Relaxed surfaces of BaNi2Zn9 (I41/amd)

Miller indices refer to the conventional cell with roughly a = 10.6 Å, c = 7.0 Å. A slab's termination, or an adsorbate's site, needn't be the most stable one. Unless it was free, the lattice is the bulk crystal's, which may come from another functional.

A (101) slab (4 Ba, 8 Ni and 36 Zn atoms), relaxed in r2SCAN+rVV10 with the first 16 atoms held:
48
Lattice="8.1412 0 0 1.4295 8.0147 0 0 0 26.9362" pbc="T T F"
Zn 7.535 2.901 11.894
Zn 2.112 3.483 12.058
Zn 8.585 5.475 12.058
Zn 7.575 0.134 12.193
Zn 4.818 3.426 12.193
Zn 3.504 1.22 12.649
Zn 6.602 7.243 12.649
Ba 3.465 6.31 13.323
Zn 1.102 1.531 13.614
Zn 6.486 4.823 13.614
Ni 0.715 4.007 14.037
Zn 3.085 3.192 14.46
Zn 8.469 6.484 14.46
Ba 6.106 1.704 14.751
Zn 2.969 0.772 15.425
Zn 6.067 6.795 15.425
Zn 4.172 4.039 8.119
Zn 1.353 7.406 8.119
Ni 3.54 6.374 8.627
Ba 0.82 4.096 8.681
Zn 1.874 0.761 8.826
Zn 5.864 5.718 8.826
Zn 7.491 1.247 9.782
Zn 5.899 3.148 9.782
Zn 3.482 2.223 10.08
Zn 7.585 7.045 10.08
Zn 3.748 4.88 10.475
Zn 2.106 6.84 10.475
Zn 4.995 7.592 10.46
Ni 1.443 1.204 11.173
Ni 5.5 1.197 11.24
Ni 6.224 5.217 11.173
Zn 4.776 4.573 15.799
Zn 1.985 7.906 15.799
Zn 0.993 2.564 16.051
Zn 7.484 4.534 16.051
Zn 1.984 5.071 16.138
Ni 3.366 2.799 16.926
Ni 8.132 6.83 16.926
Ni 4.122 6.86 16.905
Zn 4.654 0.489 17.496
Zn 1.99 1.027 17.868
Zn 7.294 1.014 17.876
Zn 5.635 2.995 17.876
Zn 6.146 5.786 17.868
Zn 3.765 4.835 18.181
Zn 2.065 6.865 18.181
Ba 8.727 3.899 19.173

A (210) slab (10 Ba, 20 Ni and 90 Zn atoms), relaxed in r2SCAN+rVV10 with the first 36 atoms held:
120
Lattice="6.8228 0 0 0 23.3755 0 0 0 27.3171" pbc="T T F"
Zn 3.764 2.539 11.57
Zn 5.469 4.511 11.608
Zn 1.353 10.348 11.622
Zn 6.47 14.227 11.57
Zn 4.765 16.199 11.608
Zn 2.058 22.036 11.622
Zn 6.47 2.122 12.404
Zn 3.764 13.81 12.404
Ni 3.411 9.35 12.575
Ni 0 21.038 12.575
Zn 3.059 4.89 12.746
Zn 0.352 16.578 12.746
Zn 2.058 2.501 13.542
Zn 5.469 8.352 13.529
Zn 1.353 14.189 13.542
Zn 4.765 20.04 13.529
Zn 0.352 4.473 13.58
Zn 3.059 16.161 13.58
Zn 0.853 0 13.744
Ba 4.264 0 13.744
Ni 5.117 5.844 13.744
Zn 2.559 11.688 13.744
Ba 5.97 11.688 13.744
Ni 5.117 17.532 13.744
Zn 3.059 7.214 13.908
Zn 1.353 9.186 13.946
Zn 0.352 18.902 13.908
Zn 2.058 20.874 13.946
Zn 4.765 3.336 13.959
Zn 5.469 15.023 13.959
Zn 0.352 6.797 14.742
Zn 3.059 18.485 14.742
Ni 0 2.338 14.913
Ni 3.411 14.025 14.913
Zn 3.764 9.566 15.083
Zn 6.47 21.253 15.083
Ni 3.378 0.246 8.309
Ni 0.033 11.934 8.309
Zn 0.437 7.175 8.379
Zn 2.974 18.863 8.379
Ba 5.828 2.349 8.718
Ba 4.406 14.037 8.718
Zn 4.838 10.582 8.82
Zn 5.396 22.27 8.82
Zn 1.408 4.856 8.945
Zn 3.144 6.762 8.944
Zn 2.004 16.544 8.945
Zn 0.267 18.449 8.944
Zn 0.382 9.59 9.129
Zn 3.029 21.277 9.129
Zn 2.454 2.318 9.297
Zn 5.44 5.65 9.296
Ni 5.182 8.093 9.333
Zn 2.16 11.538 9.266
Zn 0.957 14.006 9.297
Zn 4.794 17.337 9.296
Ni 5.052 19.78 9.333
Zn 1.251 23.226 9.266
Zn 3.022 9.142 9.919
Zn 0.39 20.829 9.919
Ni 3.446 4.602 10.18
Ni 6.788 16.29 10.18
Zn 3.835 0.221 10.579
Zn 6.4 11.909 10.579
Zn 1.311 3.664 11.216
Zn 3.791 11.495 11.246
Zn 2.101 15.352 11.216
Zn 6.443 23.183 11.246
Zn 5.498 9.53 11.274
Zn 4.736 21.218 11.274
Ni 1.675 1.135 11.477
Ba 0.891 7.026 11.452
Zn 4.323 7.022 11.501
Ni 1.736 12.823 11.477
Ba 2.521 18.714 11.452
Zn 5.911 18.709 11.501
Zn 2.058 1.361 15.864
Zn 4.756 7.217 15.89
Zn 6.423 9.199 15.891
Zn 1.353 13.049 15.864
Zn 5.478 18.905 15.89
Zn 3.811 20.887 15.891
Ba 2.54 4.677 16.014
Zn 5.925 4.684 15.975
Ni 1.722 10.555 16
Ba 0.871 16.365 16.014
Zn 4.31 16.372 15.975
Ni 1.689 22.242 16
Zn 6.439 0.175 16.232
Zn 4.735 2.164 16.184
Zn 2.119 7.988 16.21
Zn 3.795 11.863 16.232
Zn 5.499 13.851 16.184
Zn 1.292 19.676 16.21
Zn 6.505 11.49 17.171
Zn 3.729 23.178 17.171
Ni 6.796 7.12 17.291
Ni 3.439 18.808 17.291
Zn 0.496 2.604 17.623
Zn 2.915 14.292 17.623
Ni 5.102 3.617 18.128
Zn 1.052 9.32 18.062
Ni 5.132 15.305 18.128
Zn 2.359 21.008 18.062
Zn 1.343 0.158 18.176
Zn 4.797 6.052 18.183
Zn 2.068 11.846 18.176
Zn 5.437 17.74 18.183
Zn 3.089 2.114 18.279
Zn 0.322 13.802 18.279
Zn 5.494 1.153 18.491
Zn 0.285 4.982 18.522
Zn 2.034 6.857 18.529
Zn 4.74 12.841 18.491
Zn 3.126 16.67 18.522
Zn 1.377 18.545 18.529
Ba 4.421 9.346 18.7
Ba 5.813 21.034 18.7
Zn 2.98 4.508 19.064
Zn 0.432 16.196 19.064

A (211) slab (6 Ba, 12 Ni and 54 Zn atoms), relaxed in r2SCAN+rVV10 with the first 24 atoms held:
72
Lattice="8.1412 0 0 3.8528 11.8739 0 0 0 26.8236" pbc="T T F"
Ba 1.321 2.362 11.757
Zn 6.325 3.504 11.899
Zn 3.922 4.517 11.862
Ni 4.071 0 12.239
Zn 6.441 0.919 12.217
Ni 1.926 5.937 12.239
Ni 5.997 5.937 12.239
Zn 5.553 10.955 12.26
Zn 8.072 7.357 12.615
Zn 5.669 8.37 12.579
Ba 10.673 9.511 12.721
Zn 4.342 2.238 13.267
Zn 4.001 6.623 13.537
Zn 8.032 4.786 13.685
Zn 7.536 9.907 13.801
Zn 8.109 0.378 14.134
Zn 2.609 4.356 14.108
Zn 2.674 0.492 14.225
Ni 6.712 2.424 14.167
Zn 5.315 4.471 14.2
Zn 9.74 6.815 14.533
Zn 5.391 0.062 14.649
Zn 5.134 10.099 14.797
Zn 0.94 2.61 15.067
Ba 8.078 9.403 7.677
Zn 10.668 11.866 8.062
Zn 4.817 10.686 8.202
Ba 5.364 4.647 8.443
Zn 4.847 8.082 8.436
Zn 8.617 6.074 8.52
Ni 4.661 0.957 8.649
Ni 0.784 1.143 8.704
Ni 2.711 7.093 8.73
Zn 2.791 2.419 8.779
Zn 8.639 3.565 8.771
Zn 10.985 9.381 9.392
Zn 6.826 1.922 9.69
Zn 2.349 5.042 9.944
Zn 6.606 11.745 9.861
Zn 6.633 7.39 10.206
Ni 5.274 9.505 10.33
Zn 9.307 11.288 10.294
Zn 9.313 7.644 10.437
Zn 3.814 11.546 10.508
Zn 4.469 2.063 10.732
Zn 4.04 6.988 10.845
Zn 7.959 5.253 10.95
Zn 7.626 9.612 11.186
Ba 6.607 7.218 15.605
Zn 3.469 8.322 15.65
Zn 9.219 9.33 15.625
Zn 7.004 3.943 16.016
Zn 3.66 5.734 15.976
Ni 7.259 10.814 16.036
Ni 9.333 4.874 16.102
Ni 11.286 10.784 16.056
Zn 1.334 0.32 16.591
Zn 7.122 1.311 16.57
Ba 3.972 2.446 16.724
Zn 9.622 7.156 17.183
Zn 5.055 9.619 17.444
Zn 9.341 11.337 17.376
Zn 9.024 2.914 17.656
Ni 3.944 7.268 17.855
Zn 8.069 9.103 17.989
Zn 10.727 9.279 18
Zn 7.927 5.426 18.109
Zn 2.571 5.131 18.202
Zn 5.241 5.245 18.219
Zn 6.877 11.307 18.296
Zn 6.681 3.189 18.483
Zn 6.205 7.57 18.707

A (321) slab (8 Ba, 16 Ni and 72 Zn atoms), relaxed in r2SCAN+rVV10 with the first 39 atoms held:
96
Lattice="8.1412 0 0 0.9939 17.1609 0 0 0 26.9287" pbc="T T F"
Zn 8.31 13.136 11.5
Zn 1.179 10.644 11.639
Zn 3.885 10.776 11.702
Ba 5.391 3.786 11.797
Zn 0.387 2.641 11.915
Ni 0.715 0.194 12.13
Ni 4.785 0.194 12.13
Ni 5.282 8.775 12.13
Zn 7.775 15.887 12.082
Zn 2.789 1.662 12.178
Zn 2.036 14.908 12.346
Ba 5.173 13.764 12.464
Zn 6.679 6.773 12.558
Zn 1.244 6.905 12.621
Zn 2.254 4.414 12.761
Zn 7.652 9.158 12.966
Zn 3.962 6.581 13.131
Zn 6.86 1.155 13.241
Zn 2.152 12.461 13.237
Ni 7.923 11.57 13.464
Zn 7.993 4.824 13.688
Zn 5.553 10.68 13.692
Zn 3.744 16.559 13.798
Zn 8.195 13.982 13.963
Zn 4.458 1.566 14.168
Zn 6.462 16.235 14.307
Zn 1.026 16.367 14.371
Ba 2.532 9.376 14.465
Zn 5.669 8.232 14.583
Zn 3.922 4.317 14.75
Ni 1.926 5.785 14.799
Ni 5.997 5.785 14.799
Zn 8.072 7.253 14.847
Ni 2.423 14.366 14.799
Zn 6.325 3.338 15.014
Ba 1.321 2.194 15.132
Zn 3.82 12.364 15.227
Zn 6.526 12.496 15.29
Zn 7.536 10.004 15.429
Zn 7.595 1.404 8.229
Zn 6.525 11.052 8.496
Zn 5.668 2.907 8.758
Zn 1.369 5.266 8.83
Ba 1.153 15.206 8.829
Zn 3.112 7.583 8.953
Zn 4.108 5.054 9.073
Zn 6.689 5.2 9.142
Zn 2.48 10.437 9.311
Ni 8.118 3.307 9.501
Ba 8.037 8.232 9.526
Zn 6.657 13.366 9.517
Zn 4.309 14.284 9.498
Zn 4.831 9.413 9.623
Ni 8.501 11.72 9.607
Ni 4.638 11.88 9.668
Zn 1.328 1.207 9.889
Zn 4.088 1.297 9.945
Zn 6.117 16.001 10.079
Zn 2.412 3.475 10.271
Zn 5.099 6.959 10.496
Zn 2.521 12.729 10.513
Zn 6.787 0.882 10.62
Ni 2.682 5.991 10.827
Zn 3.669 16.437 10.897
Zn 8.379 5.145 11.132
Zn 6.607 10.935 11.236
Zn 2.897 8.417 11.385
Zn 4.809 14.722 15.549
Zn 1.102 12.22 15.691
Zn 6.471 0.831 15.8
Zn 4.043 6.715 16.006
Ni 5.024 17.148 16.102
Zn 7.942 5.083 16.282
Zn 5.203 10.409 16.432
Zn 2.602 16.18 16.429
Zn 4.279 2.478 16.637
Zn 1.619 7.144 16.898
Zn 2.707 4.681 17.042
Zn 5.351 4.739 17.038
Ni 3.078 11.267 17.264
Ni 7.357 11.436 17.319
Zn 2.876 13.729 17.308
Ni 6.69 2.639 17.426
Zn 3.416 8.867 17.414
Zn 1.056 9.795 17.394
Ba 7.804 14.917 17.408
Zn 5.226 12.706 17.618
Zn 8.172 0.784 17.768
Zn 2.59 0.921 17.867
Zn 4.577 15.566 17.979
Zn 5.308 0.708 18.118
Ba 6.592 7.87 18.138
Zn 1.023 3.053 18.306
Ni 0.862 5.412 18.345
Zn 1.19 12.1 18.437
Zn 6.995 4.416 18.916

A (312) slab (10 Ba, 20 Ni and 90 Zn atoms), relaxed in r2SCAN+rVV10 with the first 38 atoms held:
120
Lattice="8.1412 0 0 2.4233 19.2892 0 0 0 27.4513" pbc="T T F"
Zn 6.86 2.251 11.733
Zn 5.011 8.56 11.673
Zn 7.891 19.204 11.839
Zn 4.895 11.156 11.878
Zn 0.032 0.009 11.951
Zn 2.493 12.157 12.044
Zn 6.223 17.302 12.429
Zn 2.254 5.415 12.648
Zn 4.458 2.24 12.747
Ni 4.568 13.472 12.697
Ni 8.638 13.472 12.697
Zn 2.912 9.643 12.965
Zn 6.679 7.646 13.443
Zn 6.642 14.788 13.35
Zn 4.24 15.788 13.517
Zn 1.244 7.74 13.555
Zn 7.993 5.404 13.662
Zn 4.124 18.385 13.722
Ni 4.071 0 13.884
Ba 1.321 2.411 13.884
Zn 3.962 7.233 13.884
Ni 5.282 9.645 13.884
Zn 6.603 12.056 13.884
Ba 9.244 16.878 13.884
Zn 6.441 0.905 14.047
Zn 2.572 13.885 14.107
Zn 9.32 11.549 14.213
Zn 6.325 3.501 14.252
Zn 3.885 11.643 14.325
Zn 3.922 4.501 14.418
Zn 7.652 9.647 14.803
Zn 6.107 17.049 15.022
Ni 1.926 5.817 15.071
Ni 5.997 5.817 15.071
Zn 8.31 13.874 15.121
Zn 4.342 1.988 15.339
Zn 8.072 7.133 15.724
Zn 10.532 19.28 15.817
Zn 5.103 1.745 8.061
Ni 2.876 9.364 8.313
Zn 9.975 17.545 8.27
Zn 5.783 5.449 8.386
Ni 7.734 9.522 8.49
Zn 1.289 3.7 8.749
Ba 3.97 12.976 8.713
Zn 3.895 3.872 8.782
Zn 9.494 11.058 8.784
Ba 6.628 17.637 8.808
Zn 5.308 9.729 8.883
Zn 7.038 11.775 8.879
Zn 2.689 1.537 8.972
Zn 1.217 7.807 9.15
Zn 7.193 14.292 9.05
Zn 6.954 3.232 9.229
Ni 8.026 5.598 9.286
Zn 4.029 7.524 9.388
Zn 6.666 7.604 9.444
Ni 9.415 15.404 9.396
Zn 3.554 16.23 9.442
Zn 6.842 0.577 9.518
Zn 3.58 18.91 9.568
Zn 2.356 5.672 9.96
Zn 9.073 13.123 10.28
Ni 4.771 1.831 10.377
Ni 0.71 1.874 10.372
Zn 3.148 10.002 10.469
Zn 9.515 17.399 10.75
Zn 5.238 15.291 11.047
Zn 2.783 3.182 11.061
Zn 8.524 4.166 11.258
Zn 6.534 13.036 11.314
Zn 7.911 15.439 11.252
Zn 8.384 6.741 11.407
Zn 2.823 0.409 11.527
Ba 5.384 5.228 11.522
Ni 2.658 7.635 11.501
Ba 8.02 10.011 11.451
Zn 2.611 14.817 11.54
Ni 3.867 17.358 11.532
Zn 5.717 8.114 15.928
Zn 3.733 17.026 15.94
Zn 2.691 0.117 15.97
Zn 5.568 10.71 16.062
Zn 7.978 4.521 16.21
Ba 2.559 9.246 16.191
Ba 5.174 14.015 16.207
Zn 7.739 18.91 16.211
Ni 6.665 1.914 16.253
Ni 7.876 11.669 16.256
Zn 2.184 12.531 16.326
Zn 4.041 6.234 16.439
Zn 2.671 3.775 16.489
Zn 2.053 15.091 16.498
Zn 7.801 16.069 16.674
Zn 5.357 3.99 16.751
Zn 1.005 1.854 17.255
Ni 9.936 17.373 17.441
Zn 1.553 6.307 17.503
Zn 7.523 9.452 17.496
Ni 5.805 17.469 17.451
Zn 8.108 13.603 17.911
Zn 3.795 18.632 18.081
Zn 7.098 0.391 18.191
Zn 7.147 3.001 18.343
Ni 1.148 4.038 18.257
Zn 3.781 11.556 18.34
Zn 6.413 11.702 18.341
Zn 5.134 9.387 18.383
Zn 9.261 11.395 18.38
Ni 2.462 13.599 18.473
Zn 3.746 16.021 18.45
Zn 7.878 17.781 18.643
Zn 3.375 4.98 18.687
Zn 3.525 7.492 18.832
Zn 6.405 15.598 18.847
Ba 3.894 1.614 18.934
Ba 6.691 6.383 18.959
Zn 1.308 8.766 18.952
Zn 9.295 15.563 18.952
Zn 4.751 13.709 19.297

A (301) slab (8 Ba, 16 Ni and 72 Zn atoms), relaxed in r2SCAN+rVV10 with the first 35 atoms held:
96
Lattice="10.4538 0 0 5.2269 11.4917 0 0 0 27.5909" pbc="T T F"
Zn 5.693 0.614 11.612
Zn 9.987 0.614 11.612
Zn 2.613 3.798 11.779
Zn 5.693 7.872 12.401
Zn 9.987 7.872 12.401
Zn 11.768 9.777 12.422
Zn 14.366 9.777 12.422
Ba 7.84 5.317 12.555
Zn 6.541 10.405 12.743
Zn 9.14 10.405 12.743
Ni 7.84 0.33 12.943
Zn 1.314 1.748 13.143
Zn 3.913 1.748 13.143
Ba 13.067 6.836 13.331
Zn 6.541 2.375 13.464
Zn 9.14 2.375 13.464
Zn 4.761 4.28 13.484
Zn 10.92 4.28 13.484
Zn 7.84 8.355 14.107
Zn 5.693 0.046 14.274
Zn 9.987 0.046 14.274
Ni 2.613 3.368 14.495
Ni 5.227 9.114 14.495
Ni 10.454 9.114 14.495
Zn 5.693 6.69 14.715
Zn 9.987 6.69 14.715
Zn 13.067 9.874 14.882
Zn 4.761 2.457 15.505
Zn 10.92 2.457 15.505
Zn 6.541 4.361 15.525
Zn 9.14 4.361 15.525
Ba 7.84 11.393 15.658
Zn 3.913 4.989 15.846
Zn 11.768 4.989 15.846
Ni 7.84 6.406 16.046
Zn 13.067 7.698 8.174
Zn 5.634 10.935 8.166
Zn 10.046 10.935 8.166
Ni 5.188 8.574 8.464
Ni 10.493 8.574 8.464
Zn 4.674 6.195 8.562
Zn 11.007 6.195 8.562
Zn 7.84 9.088 8.821
Ni 7.84 2.629 8.868
Zn 5.604 1.86 9.211
Zn 10.077 1.86 9.211
Ba 13.067 10.811 9.215
Zn 3.92 3.828 9.368
Zn 11.761 3.828 9.368
Zn 6.508 4.458 9.546
Zn 9.173 4.458 9.546
Ni 13.067 5.781 9.907
Zn 6.575 7.125 9.986
Zn 9.106 7.125 9.986
Ba 2.613 0.785 10.118
Zn 3.903 7.886 10.484
Zn 11.778 7.886 10.484
Zn 5.71 9.731 10.472
Zn 9.971 9.731 10.472
Zn 7.84 2.161 11.159
Zn 4.792 5.53 11.231
Zn 10.889 5.53 11.231
Ni 5.181 3.063 11.363
Ni 10.5 3.063 11.363
Ni 7.84 8.755 11.435
Zn 3.899 7.761 16.239
Zn 11.781 7.761 16.239
Ba 7.84 1.439 16.416
Zn 6.559 8.43 16.546
Zn 9.122 8.43 16.546
Zn 4.746 10.358 16.515
Zn 10.935 10.358 16.515
Zn 2.613 2.986 17.083
Zn 5.687 6.157 17.455
Zn 9.994 6.157 17.455
Ni 13.067 9.424 17.523
Ni 5.224 3.632 17.575
Ni 10.457 3.632 17.575
Zn 4.825 1.192 17.778
Zn 10.855 1.192 17.778
Zn 7.84 4.567 17.855
Zn 4.836 8.626 18.498
Zn 10.844 8.626 18.498
Zn 6.532 10.497 18.712
Zn 9.149 10.497 18.712
Ni 2.613 1.049 18.777
Zn 11.785 11.022 18.894
Zn 14.35 11.022 18.894
Ba 13.067 6.153 19.073
Zn 6.588 2.291 19.296
Zn 9.093 2.291 19.296
Zn 3.899 2.945 19.52
Zn 11.782 2.945 19.52
Zn 5.849 4.74 19.584
Zn 9.831 4.74 19.584
Ba 7.84 7.595 19.819

A (103) slab (10 Ba, 20 Ni and 90 Zn atoms), relaxed in r2SCAN+rVV10 with the first 46 atoms held:
120
Lattice="10.4538 0 0 -5.2269 16.0476 0 0 0 27.2247" pbc="T T F"
Zn 1.314 3.084 11.724
Zn 3.913 3.084 11.724
Zn 7.84 5.289 11.756
Ni -2.613 8.024 12.034
Zn -2.613 10.759 12.312
Zn 1.314 12.963 12.345
Zn 3.913 12.963 12.345
Zn -0.466 6.814 12.658
Zn 5.693 6.814 12.658
Ba 2.613 0.181 12.868
Zn -3.913 13.113 13.033
Zn -1.314 13.113 13.033
Zn -0.466 1.557 13.08
Zn 5.693 1.557 13.08
Ni 7.84 2.916 13.145
Ni 0 10.94 13.145
Ni 5.227 10.94 13.145
Zn -0.466 4.275 13.21
Zn 5.693 4.275 13.21
Zn 1.314 8.767 13.257
Zn 3.913 8.767 13.257
Ba 2.613 5.651 13.423
Zn 0.466 15.066 13.633
Zn 4.761 15.066 13.633
Zn -1.314 8.917 13.946
Zn 6.541 8.917 13.946
Zn 2.613 11.121 13.979
Ni 2.613 13.856 14.256
Zn 7.84 0.544 14.534
Zn 1.314 2.748 14.567
Zn 3.913 2.748 14.567
Zn 0.466 12.647 14.88
Zn 4.761 12.647 14.88
Ba 7.84 6.014 15.09
Zn 6.541 2.898 15.256
Zn 9.14 2.898 15.256
Zn 0.466 7.39 15.303
Zn 4.761 7.39 15.303
Ni 0 0.725 15.368
Ni 5.227 0.725 15.368
Ni 2.613 8.749 15.368
Zn 0.466 10.108 15.433
Zn 4.761 10.108 15.433
Zn -3.913 14.6 15.48
Zn -1.314 14.6 15.48
Ba -2.613 11.484 15.645
Zn 1.28 1.262 8.026
Zn 3.947 1.262 8.026
Ba 7.84 4.522 8.105
Zn 6.547 1.291 8.461
Zn 9.134 1.291 8.461
Zn 0.617 5.822 8.666
Zn 4.609 5.822 8.666
Ba -2.613 10.006 8.68
Zn 0.457 8.293 8.78
Zn 4.77 8.293 8.78
Zn -3.968 13.273 8.917
Zn -1.259 13.273 8.917
Ni -0.144 15.404 8.915
Ni 5.371 15.404 8.915
Ni 2.613 7.138 8.995
Zn 0.485 3.376 9.165
Zn 4.742 3.376 9.165
Zn 1.331 13.503 9.205
Zn 3.896 13.503 9.205
Zn -2.613 15.488 9.392
Ni 2.613 2.162 9.847
Zn 2.613 4.801 10.082
Zn -1.364 7.053 10.115
Zn 6.591 7.053 10.115
Ba 2.613 10.468 10.337
Zn 0.421 1.032 10.567
Zn 4.806 1.032 10.567
Ni 0.01 5.116 10.916
Ni 5.217 5.116 10.916
Zn -0.519 11.753 10.87
Zn 5.746 11.753 10.87
Ni -2.613 13.1 10.939
Zn 6.571 3.019 11.013
Zn 9.11 3.019 11.013
Zn 1.319 7.316 10.985
Zn 3.908 7.316 10.985
Zn -0.422 14.486 11.101
Zn 5.649 14.486 11.101
Ba 2.613 15.874 11.136
Zn -0.522 9.253 11.361
Zn 5.749 9.253 11.361
Zn 0.45 4.852 15.758
Zn 4.777 4.852 15.758
Zn 1.33 14.764 16.189
Zn 3.897 14.764 16.189
Zn 2.613 0.981 16.309
Ni 2.613 3.609 16.466
Zn -1.325 8.616 16.608
Zn 6.552 8.616 16.608
Zn 2.613 6.483 16.82
Zn 0.471 2.431 17.129
Zn 4.756 2.431 17.129
Ni -0.08 6.554 17.517
Ni 5.307 6.554 17.517
Zn 1.322 8.702 17.504
Zn 3.904 8.702 17.504
Ni -2.613 14.526 17.519
Ba 2.613 11.938 17.636
Zn -0.482 13.299 17.644
Zn 5.709 13.299 17.644
Zn -4.637 15.904 17.594
Zn -0.59 15.904 17.594
Zn -1.326 4.452 17.799
Zn 6.553 4.452 17.799
Zn -0.487 10.714 18.106
Zn 5.714 10.714 18.106
Ba 7.84 1.234 18.166
Zn 1.276 4.661 18.205
Zn 3.951 4.661 18.205
Zn 7.84 6.801 18.3
Ni -2.613 9.531 18.471
Zn -2.613 12.161 18.646
Zn -0.631 8.287 19.092
Zn 5.858 8.287 19.092
